Relaxed structures from a DFT study of the aqueous cleavage of the B-O bond of B(OH)F-OSi(OH)3 (a cluster model of borosilicate glass) by OH⁻; 3 further explicit waters

They can include metastable forms and fragments. Learned potentials proposed many of the starting structures.

The reactants' complex (1 B, 1 F, 11 H, 9 O and 1 Si atoms, charge -1, singlet), relaxed in B3LYP-D4 in a continuum of water:
23
pbc="F F F"
O -1.274 -2.059 -0.476
Si -0.086 -0.948 -0.66
O -0.346 0.479 0.008
O 0.199 -0.953 -2.273
O 1.302 -1.584 0.077
B 2.042 -0.995 1.051
O 1.777 0.218 1.595
F 3.128 -1.665 1.516
O -2.618 -1.907 1.889
O -2.209 0.78 1.843
O 0.482 2.653 -1.233
O 1.734 1.134 -3.113
H -1.773 -2.06 0.381
H 0.153 1.847 -0.728
H 0.796 -0.241 -2.619
H 0.956 0.568 1.143
H -3.563 -2.098 1.79
H 1.378 1.781 -2.45
H -1.484 0.7 1.148
H -1.768 1.127 2.632
H 1.064 3.12 -0.615
H 2.669 1.022 -2.882
H -2.558 -0.919 1.974

The products' complex (1 B, 1 F, 11 H, 9 O and 1 Si atoms, charge -1, singlet), relaxed in B3LYP-D4 in a continuum of water:
23
pbc="F F F"
O 0.589 0.775 -1.956
Si 0.104 -0.732 -2.394
O -0.188 -0.76 -4.002
O -1.32 -1.123 -1.692
O 1.268 -1.827 -2.027
B 0.602 -0.748 1.237
O 1.382 -1.851 0.667
F 0.772 -0.73 2.678
O -2.352 1.168 2.036
O 1.127 0.525 0.691
O -0.807 -0.894 0.915
O -0.235 2.778 1.383
H -1.669 1.853 1.831
H 0.532 -0.539 -4.611
H -3.106 1.384 1.466
H 1.077 -2.704 1.008
H 0.841 0.824 -0.997
H -1.258 -1.071 -0.694
H 2.074 0.618 0.871
H 0.195 3.181 2.152
H -1.362 -0.194 1.325
H 1.411 -1.924 -1.045
H 0.322 1.99 1.157

An intermediate (1 B, 1 F, 11 H, 9 O and 1 Si atoms, charge -1, singlet), relaxed in B3LYP-D4 in a continuum of water:
23
pbc="F F F"
O -1.354 -0.542 0.969
Si -0.776 -1.119 -0.466
O -0.278 -2.675 -0.319
O -2.024 -1.181 -1.521
O 0.454 -0.201 -0.978
B 0.772 1.221 -0.904
O 1.693 1.418 0.227
F 1.424 1.593 -2.137
O -0.412 2.094 -0.813
O 1.016 -0.095 2.319
O -2.416 1.338 -2.468
O 1.655 -2.684 1.63
H -0.65 -0.338 1.626
H 0.441 -2.801 0.349
H 1.537 -1.759 1.954
H 1.864 2.358 0.381
H -1.702 1.71 -1.883
H 1.335 0.541 1.617
H 1.187 0.326 3.174
H -3.236 1.756 -2.165
H -2.278 -0.309 -1.919
H -0.801 2.055 0.072
H 2.549 -2.706 1.255

An intermediate (1 B, 1 F, 11 H, 9 O and 1 Si atoms, charge -1, singlet), relaxed in B3LYP-D4 in a continuum of water:
23
pbc="F F F"
O 0.677 -2.775 -0.17
Si -0.412 -1.561 0.053
O -1.868 -2.03 -0.539
O -0.344 -1.02 1.529
O 0.055 -0.32 -1.055
B -0.83 0.862 -1.663
O -2.174 0.332 -1.746
F -0.275 1.048 -2.956
O -1.327 1.446 1.755
O 2.017 0.034 2.123
O -0.656 2.04 -0.893
O 2.455 0.442 -0.512
H 0.703 -3.199 -1.041
H -2.289 -1.287 -1.036
H -0.964 0.511 1.729
H -2.814 0.947 -1.361
H -0.754 1.922 2.373
H 1.016 0.008 -0.908
H 1.128 -0.41 1.966
H 2.58 -0.649 2.516
H -0.918 1.909 0.046
H 2.564 1.389 -0.692
H 2.429 0.36 0.481
